Relaxed structures: F-43m InP(100) on Fm-3m SrO(100)

4 cells of InP(100) on 5 of SrO(100), with [01-1] along [01-3]; the film is strained by −2.2% and −2.2% in the plane and +2.6% along its normal. The learned potential PET-MAD placed the film on the substrate, for up to three pairs of terminations. DFT then relaxed up to 6 Å on each side of the interface, with the rest of the substrate held and the rest of the film rigid, and the same atoms of each slab alone.

The interface (32 In, 35 O, 32 P and 35 Sr atoms), relaxed in r2SCAN+rVV10:
134
Lattice="3.6408 7.2816 0 -7.2816 3.6408 0 0 0 53.76" pbc="T T F"
Sr 0 0 6.872
O -1.821 1.816 6.943
Sr -3.641 3.641 6.872
Sr 0 3.641 6.872
O -5.462 5.457 6.943
O -1.822 5.457 6.943
O 1.819 5.457 6.943
Sr -3.641 7.282 6.872
Sr 0 7.282 6.872
O -1.822 9.098 6.943
O -0.001 0.001 9.424
Sr -1.82 1.822 9.422
O -3.642 3.642 9.424
O -0.001 3.642 9.424
Sr -5.461 5.463 9.422
Sr -1.82 5.463 9.422
Sr 1.821 5.463 9.422
O -3.642 7.283 9.424
O -0.001 7.283 9.424
Sr -1.82 9.104 9.422
Sr 0 0 12.004
O -1.82 1.82 12.004
Sr -3.641 3.641 12.004
Sr 0 3.641 12.004
O -5.461 5.461 12.004
O -1.82 5.461 12.004
O 1.82 5.461 12.004
Sr -3.641 7.282 12.004
Sr 0 7.282 12.004
O -1.82 9.102 12.004
O 0 0 14.578
Sr -1.82 1.82 14.578
O -3.641 3.641 14.578
O 0 3.641 14.578
Sr -5.461 5.461 14.578
Sr -1.82 5.461 14.578
Sr 1.82 5.461 14.578
O -3.641 7.282 14.578
O 0 7.282 14.578
Sr -1.82 9.102 14.578
Sr 0 0 17.153
O -1.82 1.82 17.153
Sr -3.641 3.641 17.153
Sr 0 3.641 17.153
O -5.461 5.461 17.153
O -1.82 5.461 17.153
O 1.82 5.461 17.153
Sr -3.641 7.282 17.153
Sr 0 7.282 17.153
O -1.82 9.102 17.153
Sr -1.841 1.831 19.673
O -0.022 3.668 19.732
Sr -5.439 5.453 19.673
Sr 1.821 5.461 19.718
O -3.617 10.897 19.731
O -3.64 3.642 19.763
Sr -1.817 5.468 19.763
O -3.585 7.287 19.768
O -0.054 7.278 19.768
Sr -1.822 9.097 19.762
O -1.807 1.814 22.033
O -5.471 5.471 22.033
O 1.822 5.463 22.13
Sr -0.065 0.111 22.255
Sr 0.066 3.529 22.259
Sr -3.639 3.643 22.389
Sr -3.78 7.27 22.402
Sr 0.141 7.297 22.401
O -1.813 5.438 22.559
O -1.824 9.132 22.559
In -1.475 5.14 24.694
In -2.161 9.436 24.694
P -1.948 2.731 25.241
P -5.326 4.563 25.24
P 0.109 6.857 25.5
P -3.746 7.721 25.5
In 0.004 1.829 26.773
In -3.637 3.648 26.948
In 1.822 5.469 26.912
In -1.818 7.289 27.174
P 0.892 3.621 28.41
P 2.756 7.317 28.409
P -2.748 5.411 28.529
P -0.887 9.166 28.529
In -0.907 4.559 29.982
In -4.548 6.379 29.982
In 0.913 8.2 29.982
In -2.727 10.02 29.982
P -1.817 2.739 31.491
P -5.458 4.559 31.491
P 0.003 6.379 31.491
P -3.638 8.2 31.491
In 0.003 1.828 33.001
In -3.638 3.649 33.001
In 1.824 5.469 33.001
In -1.817 7.29 33.001
P 0.913 3.649 34.51
P -2.727 5.469 34.51
P 2.734 7.29 34.51
P -0.907 9.11 34.51
In -0.907 4.559 36.02
In -4.548 6.379 36.02
In 0.913 8.2 36.02
In -2.727 10.02 36.02
P -1.817 2.739 37.529
P -5.458 4.559 37.529
P 0.003 6.379 37.529
P -3.638 8.2 37.529
In 0.003 1.828 39.038
In -3.638 3.649 39.038
In 1.824 5.469 39.038
In -1.817 7.29 39.038
P 0.913 3.649 40.548
P -2.727 5.469 40.548
P 2.734 7.29 40.548
P -0.907 9.11 40.548
In -0.907 4.559 42.057
In -4.548 6.379 42.057
In 0.913 8.2 42.057
In -2.727 10.02 42.057
P -1.821 2.733 43.552
P -5.454 4.564 43.554
P 0.008 6.385 43.554
P -3.641 8.194 43.552
In 0.003 1.83 45.074
In -3.635 3.649 45.077
In 1.826 5.47 45.077
In -1.817 7.291 45.074
P 0.612 3.802 46.66
P -2.412 5.316 46.659
P 3.049 7.136 46.659
P -1.208 9.264 46.66
In -4.547 6.364 46.914
In 0.914 8.185 46.914

The strained slab of F-43m InP(100) alone (32 In and 32 P atoms), relaxed in r2SCAN+rVV10:
64
Lattice="3.6408 7.2816 0 -7.2816 3.6408 0 0 0 35.84" pbc="T T F"
In -0.907 4.563 6.972
In -2.728 10.024 6.974
P -1.974 2.43 7.257
P -5.302 4.876 7.261
P 0.159 6.696 7.257
P -3.795 7.891 7.261
In 0.001 1.832 8.854
In -3.638 3.652 8.855
In 1.822 5.473 8.855
In -1.817 7.292 8.854
P 0.906 3.655 10.379
P -2.721 5.469 10.379
P 2.74 7.289 10.379
P -0.914 9.116 10.379
In -0.907 4.562 11.887
In -4.548 6.383 11.887
In 0.913 8.203 11.887
In -2.727 10.023 11.887
P -1.817 2.742 13.396
P -5.458 4.562 13.396
P 0.003 6.383 13.396
P -3.638 8.203 13.396
In 0.003 1.831 14.906
In -3.638 3.652 14.906
In 1.824 5.472 14.906
In -1.817 7.293 14.906
P 0.913 3.652 16.415
P -2.727 5.472 16.415
P 2.734 7.293 16.415
P -0.907 9.113 16.415
In -0.907 4.562 17.925
In -4.548 6.383 17.925
In 0.913 8.203 17.925
In -2.727 10.023 17.925
P -1.817 2.742 19.434
P -5.458 4.562 19.434
P 0.003 6.383 19.434
P -3.638 8.203 19.434
In 0.003 1.831 20.943
In -3.638 3.652 20.943
In 1.824 5.472 20.943
In -1.817 7.293 20.943
P 0.913 3.652 22.453
P -2.727 5.472 22.453
P 2.734 7.293 22.453
P -0.907 9.113 22.453
In -0.907 4.562 23.962
In -4.548 6.383 23.962
In 0.913 8.203 23.962
In -2.727 10.023 23.962
P -1.821 2.736 25.457
P -5.454 4.567 25.459
P 0.008 6.388 25.459
P -3.641 8.197 25.457
In 0.003 1.833 26.979
In -3.635 3.652 26.981
In 1.826 5.473 26.981
In -1.817 7.294 26.979
P 0.612 3.805 28.565
P -2.412 5.319 28.564
P 3.049 7.139 28.564
P -1.208 9.267 28.565
In -4.547 6.368 28.819
In 0.914 8.188 28.819

The interface (32 In, 35 O, 32 P and 35 Sr atoms), relaxed in r2SCAN+rVV10:
134
Lattice="3.6408 7.2816 0 -7.2816 3.6408 0 0 0 56" pbc="T T F"
Sr 0 0 6.855
O -1.821 1.816 6.925
Sr -3.641 3.641 6.855
Sr 0 3.641 6.855
O -5.462 5.457 6.925
O -1.822 5.457 6.925
O 1.819 5.457 6.925
Sr -3.641 7.282 6.855
Sr 0 7.282 6.855
O -1.822 9.098 6.925
O -0.001 0.001 9.406
Sr -1.82 1.822 9.405
O -3.642 3.642 9.406
O -0.001 3.642 9.406
Sr -5.461 5.463 9.405
Sr -1.82 5.463 9.405
Sr 1.821 5.463 9.405
O -3.642 7.283 9.406
O -0.001 7.283 9.406
Sr -1.82 9.104 9.405
Sr 0 0 11.986
O -1.82 1.82 11.986
Sr -3.641 3.641 11.986
Sr 0 3.641 11.986
O -5.461 5.461 11.986
O -1.82 5.461 11.986
O 1.82 5.461 11.986
Sr -3.641 7.282 11.986
Sr 0 7.282 11.986
O -1.82 9.102 11.986
O 0 0 14.56
Sr -1.82 1.82 14.56
O -3.641 3.641 14.56
O 0 3.641 14.56
Sr -5.461 5.461 14.56
Sr -1.82 5.461 14.56
Sr 1.82 5.461 14.56
O -3.641 7.282 14.56
O 0 7.282 14.56
Sr -1.82 9.102 14.56
Sr 0 0 17.135
O -1.82 1.82 17.135
Sr -3.641 3.641 17.135
Sr 0 3.641 17.135
O -5.461 5.461 17.135
O -1.82 5.461 17.135
O 1.82 5.461 17.135
Sr -3.641 7.282 17.135
Sr 0 7.282 17.135
O -1.82 9.102 17.135
O -0.006 0.004 19.706
Sr -1.813 1.84 19.705
O -3.618 3.66 19.739
Sr -5.451 5.459 19.669
Sr -1.822 5.46 19.706
Sr 1.806 5.464 19.701
O -3.611 7.281 19.738
O -0.017 7.261 19.747
Sr -1.819 9.105 19.694
O -0.02 3.663 19.754
O -5.368 5.498 22.045
O -1.819 9.102 22.14
O -1.841 1.855 22.155
O 1.815 5.472 22.167
Sr -3.752 3.595 22.335
Sr 3.629 7.262 22.271
Sr -3.71 7.396 22.292
Sr 0.097 7.377 22.296
Sr 0.095 3.507 22.352
O -1.834 5.456 22.372
P -1.713 5.571 24.054
P -6.287 5.162 24.753
In -0.068 5.616 26.225
In -2.537 6.921 26.212
In -0.78 1.565 26.459
In -5.14 3.869 26.477
P 1.467 7.154 27.668
P -2.157 9.042 27.665
P -0.326 3.631 27.808
P -3.907 5.528 27.863
In -0.304 8.176 29.232
In -3.963 9.967 29.242
In -2.132 4.515 29.315
In -5.789 6.37 29.3
P -3.046 2.706 30.787
P -6.687 4.527 30.787
P -1.226 6.347 30.787
P -4.867 8.167 30.787
In -1.226 1.796 32.297
In -4.867 3.616 32.297
In 0.595 5.437 32.297
In -3.046 7.257 32.297
P -0.316 3.616 33.806
P -3.956 5.437 33.806
P 1.505 7.257 33.806
P -2.136 9.078 33.806
In -2.136 4.527 35.316
In -5.777 6.347 35.316
In -0.316 8.167 35.316
In -3.956 9.988 35.316
P -3.046 2.706 36.825
P -6.687 4.527 36.825
P -1.226 6.347 36.825
P -4.867 8.167 36.825
In -1.226 1.796 38.334
In -4.867 3.616 38.334
In 0.595 5.437 38.334
In -3.046 7.257 38.334
P -0.316 3.616 39.844
P -3.956 5.437 39.844
P 1.505 7.257 39.844
P -2.136 9.078 39.844
In -2.136 4.527 41.353
In -5.777 6.347 41.353
In -0.316 8.167 41.353
In -3.956 9.988 41.353
P -3.046 2.706 42.862
P -6.687 4.527 42.862
P -1.226 6.347 42.862
P -4.867 8.167 42.862
In -1.207 1.79 44.368
In -4.882 3.629 44.373
In 0.579 5.45 44.373
In -3.028 7.252 44.368
P -0.309 3.615 45.898
P -3.956 5.444 45.898
P 1.506 7.265 45.898
P -2.13 9.076 45.898
In -2.326 4.139 47.347
In -4.147 9.6 47.347
In -5.573 6.746 47.362
In -0.112 8.566 47.362
P -3.08 2.741 49.189
P -4.9 8.202 49.189

The strained slab of F-43m InP(100) alone (32 In and 32 P atoms), relaxed in r2SCAN+rVV10:
64
Lattice="3.6408 7.2816 0 -7.2816 3.6408 0 0 0 38.4" pbc="T T F"
P -6.609 4.693 6.819
P -1.346 6.12 6.841
In -0.795 1.665 8.651
In -5.232 3.892 8.65
In 0.205 5.664 8.652
In -2.635 7.094 8.653
P 1.518 7.306 10.104
P -2.109 9.127 10.105
P -0.292 3.659 10.153
P -3.94 5.49 10.153
In -0.294 8.22 11.65
In -3.948 10.014 11.642
In -2.126 4.555 11.66
In -5.755 6.397 11.668
P -3.029 2.745 13.165
P -6.669 4.565 13.165
P -1.208 6.386 13.165
P -4.849 8.206 13.165
In -1.208 1.835 14.675
In -4.849 3.655 14.675
In 0.612 5.475 14.675
In -3.029 7.296 14.675
P -0.298 3.655 16.184
P -3.939 5.475 16.184
P 1.522 7.296 16.184
P -2.118 9.116 16.184
In -2.118 4.565 17.694
In -5.759 6.386 17.694
In -0.298 8.206 17.694
In -3.939 10.026 17.694
P -3.029 2.745 19.203
P -6.669 4.565 19.203
P -1.208 6.386 19.203
P -4.849 8.206 19.203
In -1.208 1.835 20.712
In -4.849 3.655 20.712
In 0.612 5.475 20.712
In -3.029 7.296 20.712
P -0.298 3.655 22.222
P -3.939 5.475 22.222
P 1.522 7.296 22.222
P -2.118 9.116 22.222
In -2.118 4.565 23.731
In -5.759 6.386 23.731
In -0.298 8.206 23.731
In -3.939 10.026 23.731
P -3.029 2.745 25.241
P -6.669 4.565 25.241
P -1.208 6.386 25.241
P -4.849 8.206 25.241
In -1.19 1.829 26.746
In -3.01 7.29 26.746
In -4.865 3.668 26.751
In 0.597 5.488 26.751
P -0.292 3.653 28.276
P -3.938 5.483 28.276
P 1.523 7.304 28.276
P -2.112 9.114 28.276
In -2.309 4.178 29.725
In -5.556 6.785 29.74
In -0.094 8.605 29.74
In -4.129 9.639 29.725
P -3.062 2.78 31.567
P -4.883 8.241 31.567
